Relaxed structures: Fm-3m SrSe(100) on R-3m Ca2PI(10-14)

2 cells of SrSe(100) on 1 of Ca2PI(10-14), with [011] along [1-210]; the film is strained by +0.5% and −3.0% in the plane and +0.6% along its normal. The learned potential PET-MAD placed the film on the substrate, for up to three pairs of terminations. DFT then relaxed up to 6 Å on each side of the interface, with the rest of the substrate held and the rest of the film rigid, and the same atoms of each slab alone.

The interface (12 Ca, 6 I, 6 P, 12 Se and 12 Sr atoms), relaxed in r2SCAN+rVV10:
48
Lattice="4.289 0 0 0 8.8878 0 0 0 48" pbc="T T F"
I 2.144 3.005 6.889
Ca 0 5.642 6.936
P 2.145 7.388 7.024
Ca 0 0.368 7.247
Ca 2.144 7.644 9.848
P 0 0.621 10.078
I 4.288 5.045 10.108
Ca 2.145 2.474 10.284
Ca 0 0.82 12.902
P 2.145 2.679 13.146
I 2.145 7.122 13.146
Ca 0 4.537 13.39
Ca 2.145 2.89 15.986
I 0 0.304 16.23
P 0 4.748 16.23
Ca 2.145 6.607 16.474
Ca 0 4.947 19.047
I 2.143 2.342 19.272
P 2.144 6.786 19.337
Ca 0.001 8.633 19.54
I 4.287 4.379 22.259
Ca 2.145 7.011 22.259
P 0.001 0.026 22.359
Ca 2.145 1.819 22.511
Se 2.143 2.206 25.433
Se 2.142 6.578 25.372
Sr 0 8.815 25.372
Sr 4.287 4.404 25.554
Se 0.002 8.831 28.549
Sr 2.147 2.148 28.568
Se 4.288 4.391 28.589
Sr 2.15 6.626 28.552
Se 2.145 2.162 31.689
Sr 0.001 4.384 31.689
Se 2.145 6.606 31.689
Sr 0.001 8.828 31.689
Sr 2.145 2.162 34.834
Se 0.001 4.384 34.834
Sr 2.145 6.606 34.834
Se 0.001 8.828 34.834
Se 2.147 2.167 37.953
Sr 0.005 4.389 37.979
Se 2.147 6.61 37.953
Sr 0.005 8.832 37.979
Sr 2.148 2.166 41.028
Sr 2.148 6.61 41.028
Se 0.004 4.388 41.111
Se 0.004 8.832 41.111

The strained slab of Fm-3m SrSe(100) alone (12 Se and 12 Sr atoms), relaxed in r2SCAN+rVV10:
24
Lattice="4.289 0 0 0 8.8878 0 0 0 28.8" pbc="T T F"
Se 2.148 2.166 6.554
Sr 0.004 4.388 6.634
Se 2.148 6.611 6.553
Sr 0.005 8.832 6.634
Sr 2.146 2.165 9.682
Se 0.001 4.388 9.707
Sr 2.145 6.608 9.68
Se 0 8.832 9.708
Se 2.145 2.162 12.826
Sr 0.001 4.384 12.826
Se 2.145 6.606 12.826
Sr 0.001 8.828 12.826
Sr 2.145 2.162 15.971
Se 0.001 4.384 15.971
Sr 2.145 6.606 15.971
Se 0.001 8.828 15.971
Se 2.147 2.167 19.09
Sr 0.005 4.389 19.116
Se 2.147 6.61 19.09
Sr 0.005 8.832 19.116
Sr 2.148 2.166 22.164
Se 0.004 4.388 22.247
Sr 2.148 6.61 22.164
Se 0.004 8.832 22.247
